Relaxed structures from a DFT study of the Si vacancy at the 90° Shockley partial in Si (Fd-3m)

They can include metastable forms and reference structures, such as a clean host or a free molecule. Learned potentials proposed many of the starting structures, and made any amorphous part.

The defect in the dipole's cell (Si575, charge -2), relaxed in r2SCAN:
575
Lattice="18.8602 -18.9094 0.0129 21.0645 18.9094 -0.0214 0 0 15.3992" pbc="T T T"
Si 21.816 -15.349 0.012
Si 21.733 -12.99 0.01
Si 23.919 -12.157 0.011
Si 17.253 -9.855 0.006
Si 23.905 -9.813 0.01
Si 19.482 -9.06 0.009
Si 19.528 -6.697 0.011
Si 26.149 -6.681 0.009
Si 8.259 -5.887 0.003
Si 15.071 -5.905 0.003
Si 21.759 -5.9 0.011
Si 28.359 -5.906 0.033
Si 28.442 -3.558 0.05
Si 15.176 -3.536 0.004
Si 21.881 -3.541 0.012
Si 3.671 -2.758 0.013
Si 17.453 -2.76 0.008
Si 24.12 -2.746 0.008
Si 17.755 -0.41 0.017
Si 1.062 0.393 0.017
Si 19.999 0.393 0.001
Si 20.267 2.745 0.009
Si 7.335 2.792 -0.001
Si 13.744 2.894 0.018
Si 22.518 3.539 0.008
Si 15.954 3.604 0.01
Si 29.359 5.753 -0.008
Si 16.014 5.94 0.012
Si 22.619 5.899 0.004
Si 18.225 6.708 0.005
Si 24.864 6.674 0.005
Si 24.891 9.041 -0.001
Si 11.641 9.07 -0.006
Si 18.245 9.055 0.005
Si 13.845 9.835 0.028
Si 20.453 9.848 -0.003
Si 27.128 9.824 0.007
Si 20.415 12.205 -0.007
Si 27.101 12.201 -0.005
Si 16.008 12.953 -0.016
Si 22.625 12.994 -0.01
Si 22.526 15.354 -0.016
Si 3.333 -0.399 0.073
Si 7.626 0.428 0.067
Si 13.817 12.168 0.059
Si 30.632 -2.75 0.159
Si 13.354 0.611 0.265
Si 31.198 -0.458 0.573
Si 11.137 0.616 1.255
Si 33.299 -0.61 1.704
Si 11.724 -3.43 1.803
Si 10.576 2.868 1.759
Si 16.287 -16.163 1.914
Si 18.494 -15.358 1.928
Si 18.406 -13 1.927
Si 25.021 -12.956 1.921
Si 13.88 -12.275 1.924
Si 20.616 -12.204 1.931
Si 13.888 -9.879 1.921
Si 20.595 -9.846 1.931
Si 27.189 -9.812 1.91
Si 9.43 -9.057 1.929
Si 16.128 -9.072 1.933
Si 29.406 -9.084 1.932
Si 22.805 -9.041 1.935
Si 29.41 -6.763 1.942
Si 16.172 -6.694 1.938
Si 22.845 -6.69 1.937
Si 9.435 -6.648 1.922
Si 18.421 -5.911 1.937
Si 25.06 -5.902 1.933
Si 11.688 -5.832 1.863
Si 25.166 -3.55 1.939
Si 4.828 -3.535 1.941
Si 18.535 -3.546 1.942
Si 33.752 -2.891 1.935
Si 20.79 -2.752 1.935
Si 14.064 -2.705 1.908
Si 21.069 -0.4 1.923
Si 27.66 -0.42 1.921
Si 23.343 0.388 1.879
Si 37.626 0.381 1.855
Si 23.626 2.739 1.926
Si 4.067 2.762 1.927
Si 16.97 2.753 1.939
Si 32.703 3.352 1.904
Si 19.198 3.541 1.936
Si 25.915 3.487 1.921
Si 6.219 3.61 1.902
Si 12.71 3.731 1.923
Si 32.706 5.77 1.904
Si 19.298 5.897 1.93
Si 25.988 5.862 1.921
Si 12.732 6.039 1.933
Si 28.258 6.599 1.93
Si 14.947 6.742 1.937
Si 21.522 6.694 1.928
Si 8.339 6.774 1.863
Si 28.267 9.007 1.922
Si 14.949 9.07 1.947
Si 21.553 9.055 1.924
Si 23.779 9.844 1.921
Si 17.149 9.851 1.927
Si 17.107 12.195 1.92
Si 23.751 12.21 1.917
Si 19.298 12.994 1.915
Si 25.976 13.008 1.918
Si 19.191 15.347 1.898
Si 21.379 16.145 1.902
Si 21.024 18.5 1.893
Si 31.596 -5.98 2.022
Si 27.381 -2.775 1.967
Si 7.054 -2.707 1.95
Si 14.538 -0.375 2.011
Si 4.468 0.414 1.992
Si 16.76 0.397 1.966
Si 30.365 2.602 1.993
Si 31.572 -3.649 2.08
Si 6.784 -0.34 2.102
Si 29.881 0.288 2.333
Si 11.237 -0.343 3.464
Si 34.26 0.328 3.676
Si 9.464 3.686 3.694
Si 15.055 -13.021 3.845
Si 26.09 -9.063 3.843
Si 12.775 -9.04 3.838
Si 12.796 -6.639 3.82
Si 8.309 -3.391 3.848
Si 10.662 -2.652 3.751
Si 24.322 -0.401 3.843
Si 36.561 -0.416 3.781
Si 1.067 0.398 3.818
Si 26.544 0.366 3.806
Si 33.972 2.693 3.807
Si 13.685 2.783 3.83
Si 36.194 3.521 3.819
Si 22.63 5.901 3.848
Si 9.447 6.012 3.766
Si 31.603 6.622 3.837
Si 24.877 6.681 3.842
Si 18.234 9.037 3.847
Si 24.909 9.058 3.841
Si 20.442 9.839 3.847
Si 27.151 9.853 3.839
Si 20.406 12.197 3.839
Si 27.145 12.247 3.836
Si 22.614 12.987 3.837
Si 22.508 15.345 3.828
Si 18.102 16.146 3.834
Si 19.628 -16.15 3.853
Si 21.816 -15.346 3.861
Si 21.725 -12.994 3.857
Si 17.278 -12.22 3.853
Si 23.919 -12.193 3.856
Si 10.546 -9.882 3.852
Si 17.261 -9.854 3.854
Si 23.891 -9.849 3.857
Si 19.487 -9.062 3.857
Si 19.529 -6.701 3.858
Si 26.102 -6.735 3.858
Si 28.316 -6.027 3.864
Si 15.06 -5.875 3.861
Si 21.755 -5.903 3.861
Si 8.322 -5.809 3.855
Si 28.342 -3.718 3.879
Si 34.815 -3.618 3.875
Si 15.139 -3.496 3.87
Si 21.868 -3.547 3.86
Si 3.645 -2.764 3.853
Si 24.096 -2.755 3.86
Si 17.436 -2.746 3.87
Si 3.31 -0.405 3.853
Si 17.741 -0.396 3.927
Si 13.437 0.424 3.904
Si 20.016 0.392 3.884
Si 20.277 2.745 3.86
Si 26.993 2.698 3.879
Si 7.289 2.894 3.854
Si 29.328 3.413 3.942
Si 22.527 3.536 3.85
Si 15.903 3.552 3.86
Si 29.351 5.81 3.899
Si 15.991 5.905 3.861
Si 18.208 6.686 3.853
Si 11.64 6.778 3.855
Si 11.638 9.098 3.864
Si 13.855 9.826 3.881
Si 13.837 12.15 3.909
Si 16.02 12.953 3.864
Si 30.475 -2.853 4.034
Si 7.697 0.603 4.119
Si 29.901 -0.61 4.561
Si 9.903 0.607 5.121
Si 27.708 -0.605 5.575
Si 10.441 2.852 5.627
Si 11.715 -3.437 5.737
Si 33.412 -0.429 5.708
Si 37.701 0.394 5.693
Si 8.352 6.752 5.716
Si 21.099 18.51 5.735
Si 16.289 -16.158 5.773
Si 18.496 -15.361 5.782
Si 18.406 -13.001 5.783
Si 25.017 -12.943 5.795
Si 13.935 -12.214 5.773
Si 20.615 -12.209 5.785
Si 20.588 -9.853 5.785
Si 13.915 -9.837 5.763
Si 27.195 -9.823 5.765
Si 9.43 -9.052 5.779
Si 16.151 -9.052 5.778
Si 22.796 -9.058 5.783
Si 29.401 -9.056 5.8
Si 16.188 -6.683 5.777
Si 22.826 -6.711 5.788
Si 29.402 -6.733 5.812
Si 9.435 -6.65 5.778
Si 31.607 -5.992 5.849
Si 18.434 -5.906 5.784
Si 25.036 -5.938 5.785
Si 11.684 -5.835 5.758
Si 25.106 -3.603 5.793
Si 4.811 -3.549 5.77
Si 18.549 -3.547 5.785
Si 27.313 -2.889 5.789
Si 20.802 -2.75 5.789
Si 33.705 -2.794 5.778
Si 7.023 -2.709 5.764
Si 14.027 -2.698 5.819
Si 21.092 -0.401 5.805
Si 4.298 0.405 5.81
Si 23.336 0.4 5.798
Si 16.957 2.748 5.788
Si 4.067 2.772 5.776
Si 23.609 2.752 5.786
Si 19.192 3.535 5.78
Si 25.882 3.524 5.782
Si 32.854 3.499 5.768
Si 6.226 3.63 5.797
Si 12.655 3.585 5.756
Si 12.7 5.932 5.766
Si 19.295 5.894 5.777
Si 25.973 5.891 5.778
Si 32.778 5.873 5.761
Si 14.914 6.696 5.786
Si 21.523 6.687 5.773
Si 28.228 6.667 5.79
Si 14.935 9.036 5.8
Si 21.552 9.049 5.77
Si 28.255 9.051 5.775
Si 17.145 9.81 5.776
Si 23.778 9.836 5.766
Si 17.122 12.15 5.77
Si 23.745 12.201 5.761
Si 19.304 12.986 5.766
Si 25.967 12.995 5.758
Si 19.214 15.344 5.758
Si 21.4 16.146 5.759
Si 31.577 -3.668 5.909
Si 6.513 -0.374 5.875
Si 14.278 -0.336 5.949
Si 16.607 0.403 5.854
Si 30.63 2.676 5.862
Si 31.233 0.372 6.192
Si 9.809 -0.374 7.308
Si 10.409 -2.682 7.593
Si 36.723 -0.411 7.648
Si 26.827 0.334 7.606
Si 34.517 0.368 7.592
Si 9.459 3.678 7.588
Si 9.438 6.002 7.644
Si 19.629 -16.151 7.712
Si 21.818 -15.349 7.714
Si 15.065 -13.003 7.706
Si 21.732 -12.99 7.712
Si 17.286 -12.206 7.71
Si 23.918 -12.158 7.713
Si 10.549 -9.87 7.707
Si 17.264 -9.839 7.709
Si 23.902 -9.815 7.711
Si 12.786 -9.056 7.691
Si 19.49 -9.051 7.712
Si 26.11 -9.029 7.691
Si 12.819 -6.67 7.671
Si 19.531 -6.69 7.715
Si 26.14 -6.688 7.71
Si 8.258 -5.885 7.702
Si 15.077 -5.898 7.705
Si 21.761 -5.896 7.716
Si 28.352 -5.916 7.736
Si 28.406 -3.57 7.75
Si 34.812 -3.638 7.673
Si 8.183 -3.511 7.692
Si 15.18 -3.531 7.706
Si 21.877 -3.536 7.721
Si 3.674 -2.757 7.714
Si 17.458 -2.757 7.711
Si 24.115 -2.745 7.72
Si 17.763 -0.407 7.724
Si 24.497 -0.403 7.674
Si 1.067 0.394 7.729
Si 20.01 0.393 7.715
Si 20.266 2.746 7.71
Si 27.033 2.7 7.671
Si 34.005 2.702 7.702
Si 7.333 2.793 7.698
Si 13.743 2.893 7.718
Si 29.339 3.443 7.718
Si 22.514 3.54 7.709
Si 36.215 3.54 7.693
Si 15.953 3.603 7.71
Si 29.358 5.836 7.701
Si 16.014 5.939 7.711
Si 22.617 5.9 7.703
Si 31.609 6.639 7.687
Si 11.643 6.748 7.687
Si 18.227 6.705 7.704
Si 24.86 6.679 7.702
Si 24.889 9.046 7.697
Si 11.642 9.072 7.698
Si 18.247 9.051 7.705
Si 13.85 9.83 7.727
Si 20.454 9.848 7.697
Si 27.124 9.836 7.7
Si 20.418 12.204 7.693
Si 27.098 12.209 7.69
Si 16.025 12.937 7.683
Si 22.627 12.995 7.69
Si 22.53 15.354 7.688
Si 18.104 16.133 7.679
Si 3.336 -0.398 7.777
Si 7.62 0.428 7.765
Si 13.829 12.163 7.762
Si 30.62 -2.84 7.884
Si 13.353 0.609 7.964
Si 31.163 -0.591 8.383
Si 11.135 0.615 8.953
Si 33.363 -0.615 9.357
Si 11.723 -3.427 9.503
Si 10.576 2.867 9.459
Si 16.304 -16.158 9.636
Si 18.507 -15.353 9.638
Si 18.413 -12.995 9.635
Si 25.023 -12.954 9.623
Si 13.89 -12.261 9.63
Si 20.622 -12.199 9.635
Si 13.893 -9.868 9.624
Si 20.601 -9.841 9.634
Si 27.192 -9.807 9.613
Si 16.133 -9.065 9.637
Si 29.407 -9.075 9.635
Si 9.43 -9.047 9.634
Si 22.81 -9.035 9.638
Si 16.175 -6.688 9.641
Si 22.853 -6.683 9.64
Si 9.435 -6.641 9.623
Si 18.425 -5.906 9.642
Si 25.07 -5.892 9.637
Si 11.689 -5.828 9.565
Si 4.829 -3.535 9.643
Si 18.539 -3.542 9.648
Si 25.181 -3.539 9.645
Si 33.756 -2.908 9.613
Si 14.064 -2.704 9.609
Si 20.796 -2.748 9.645
Si 21.094 -0.398 9.638
Si 23.382 0.387 9.609
Si 37.668 0.388 9.623
Si 23.628 2.742 9.621
Si 4.069 2.763 9.63
Si 16.969 2.754 9.64
Si 32.723 3.379 9.621
Si 19.197 3.542 9.637
Si 25.913 3.492 9.615
Si 6.221 3.611 9.604
Si 12.71 3.73 9.622
Si 32.717 5.792 9.611
Si 19.297 5.898 9.631
Si 25.985 5.87 9.616
Si 12.732 6.038 9.633
Si 28.242 6.644 9.636
Si 14.948 6.74 9.637
Si 21.522 6.695 9.629
Si 8.34 6.777 9.565
Si 28.26 9.037 9.62
Si 14.951 9.068 9.649
Si 21.554 9.055 9.625
Si 17.152 9.844 9.628
Si 23.779 9.845 9.622
Si 17.113 12.186 9.625
Si 23.752 12.21 9.619
Si 19.304 12.988 9.619
Si 25.976 13.008 9.62
Si 19.2 15.34 9.612
Si 21.386 16.143 9.611
Si 21.053 18.501 9.625
Si 29.413 -6.751 9.651
Si 31.606 -5.989 9.723
Si 27.402 -2.76 9.685
Si 7.055 -2.707 9.652
Si 14.537 -0.374 9.712
Si 27.721 -0.409 9.652
Si 4.47 0.414 9.696
Si 16.758 0.399 9.667
Si 30.375 2.674 9.7
Si 31.578 -3.664 9.835
Si 6.785 -0.34 9.803
Si 29.93 0.364 10.114
Si 11.236 -0.343 11.163
Si 34.146 0.268 11.441
Si 9.465 3.685 11.394
Si 12.772 -9.043 11.541
Si 26.107 -9.035 11.545
Si 12.795 -6.64 11.522
Si 8.309 -3.391 11.549
Si 10.661 -2.651 11.451
Si 36.501 -0.43 11.496
Si 1.085 0.401 11.541
Si 33.946 2.649 11.527
Si 13.685 2.782 11.529
Si 22.53 3.537 11.549
Si 36.17 3.5 11.525
Si 22.63 5.902 11.548
Si 9.447 6.01 11.466
Si 31.594 6.62 11.543
Si 24.877 6.681 11.543
Si 24.909 9.057 11.542
Si 20.443 9.837 11.55
Si 27.15 9.856 11.548
Si 20.407 12.194 11.545
Si 27.144 12.249 11.541
Si 22.615 12.984 11.541
Si 22.51 15.341 11.535
Si 18.091 16.142 11.536
Si 19.636 -16.147 11.562
Si 21.823 -15.34 11.565
Si 15.042 -13.039 11.552
Si 21.733 -12.986 11.56
Si 17.268 -12.228 11.557
Si 23.927 -12.18 11.557
Si 10.545 -9.885 11.555
Si 17.259 -9.86 11.557
Si 23.906 -9.832 11.558
Si 19.486 -9.063 11.559
Si 19.535 -6.7 11.561
Si 26.139 -6.697 11.56
Si 28.352 -5.955 11.57
Si 15.057 -5.876 11.563
Si 21.763 -5.897 11.564
Si 8.322 -5.808 11.558
Si 28.443 -3.625 11.588
Si 34.802 -3.62 11.575
Si 15.137 -3.497 11.571
Si 21.885 -3.541 11.565
Si 3.647 -2.767 11.558
Si 17.433 -2.745 11.571
Si 24.12 -2.744 11.569
Si 3.321 -0.406 11.564
Si 17.739 -0.395 11.627
Si 24.409 -0.397 11.568
Si 13.434 0.424 11.603
Si 20.015 0.393 11.584
Si 26.669 0.365 11.573
Si 20.279 2.746 11.559
Si 27.002 2.718 11.565
Si 7.291 2.894 11.554
Si 29.308 3.46 11.649
Si 15.902 3.553 11.56
Si 29.336 5.838 11.583
Si 15.991 5.905 11.562
Si 18.208 6.686 11.554
Si 11.64 6.777 11.554
Si 18.234 9.037 11.551
Si 11.637 9.097 11.563
Si 13.854 9.823 11.581
Si 13.834 12.145 11.615
Si 16.016 12.951 11.559
Si 30.552 -2.662 11.743
Si 7.699 0.603 11.82
Si 30.427 -0.184 12.474
Si 9.905 0.607 12.822
Si 27.983 -0.511 13.331
Si 32.961 -0.519 13.344
Si 10.442 2.852 13.327
Si 11.713 -3.439 13.437
Si 37.662 0.381 13.392
Si 30.488 2.358 13.439
Si 8.352 6.752 13.415
Si 21.075 18.506 13.434
Si 16.275 -16.17 13.473
Si 18.485 -15.364 13.482
Si 18.404 -13.004 13.483
Si 25.019 -12.942 13.495
Si 13.883 -12.27 13.471
Si 20.615 -12.205 13.485
Si 13.892 -9.877 13.462
Si 20.596 -9.846 13.485
Si 27.195 -9.823 13.463
Si 9.427 -9.058 13.481
Si 16.131 -9.074 13.477
Si 29.396 -9.058 13.497
Si 22.808 -9.041 13.482
Si 9.434 -6.654 13.48
Si 16.178 -6.7 13.476
Si 22.853 -6.688 13.487
Si 29.397 -6.737 13.509
Si 31.591 -5.989 13.547
Si 18.427 -5.914 13.482
Si 25.07 -5.897 13.484
Si 11.682 -5.838 13.459
Si 4.813 -3.552 13.474
Si 18.546 -3.553 13.483
Si 25.181 -3.55 13.491
Si 20.8 -2.753 13.486
Si 27.406 -2.793 13.493
Si 33.67 -2.793 13.46
Si 7.024 -2.71 13.466
Si 14.024 -2.699 13.518
Si 21.096 -0.403 13.497
Si 4.309 0.406 13.515
Si 16.6 0.404 13.55
Si 23.344 0.397 13.486
Si 16.957 2.748 13.487
Si 4.071 2.772 13.477
Si 23.612 2.75 13.483
Si 32.716 3.358 13.45
Si 19.193 3.536 13.48
Si 25.885 3.52 13.48
Si 6.229 3.631 13.497
Si 12.656 3.585 13.456
Si 32.719 5.772 13.456
Si 12.7 5.931 13.465
Si 19.295 5.896 13.478
Si 25.974 5.887 13.477
Si 14.913 6.698 13.487
Si 21.524 6.686 13.474
Si 28.231 6.653 13.501
Si 14.932 9.038 13.502
Si 21.553 9.047 13.472
Si 28.255 9.039 13.481
Si 17.141 9.817 13.477
Si 23.779 9.832 13.469
Si 17.113 12.158 13.473
Si 23.746 12.198 13.463
Si 19.298 12.986 13.468
Si 25.969 12.992 13.464
Si 19.2 15.342 13.461
Si 21.389 16.144 13.459
Si 31.546 -3.672 13.593
Si 6.52 -0.375 13.579
Si 14.274 -0.336 13.648
Si 9.813 -0.374 15.009
Si 34.291 0.287 15.191
Si 10.409 -2.684 15.293
Si 36.583 -0.415 15.293
Si 26.823 0.332 15.272
Si 9.461 3.678 15.287
Si 9.439 6.002 15.342
Si 19.626 -16.152 15.406
Si 15.038 -13.038 15.397
Si 17.263 -12.225 15.405
Si 10.542 -9.896 15.403
Si 12.776 -9.073 15.388
Si 26.111 -9.024 15.389
Si 12.814 -6.682 15.369
Si 34.78 -3.621 15.37
Si 8.184 -3.513 15.393
Si 24.494 -0.407 15.361
Si 33.933 2.64 15.367
Si 27.022 2.688 15.378
Si 29.344 3.327 15.353
Si 36.156 3.499 15.378
Si 31.59 6.603 15.379
Si 11.643 6.746 15.385
Si 18.076 16.143 15.37
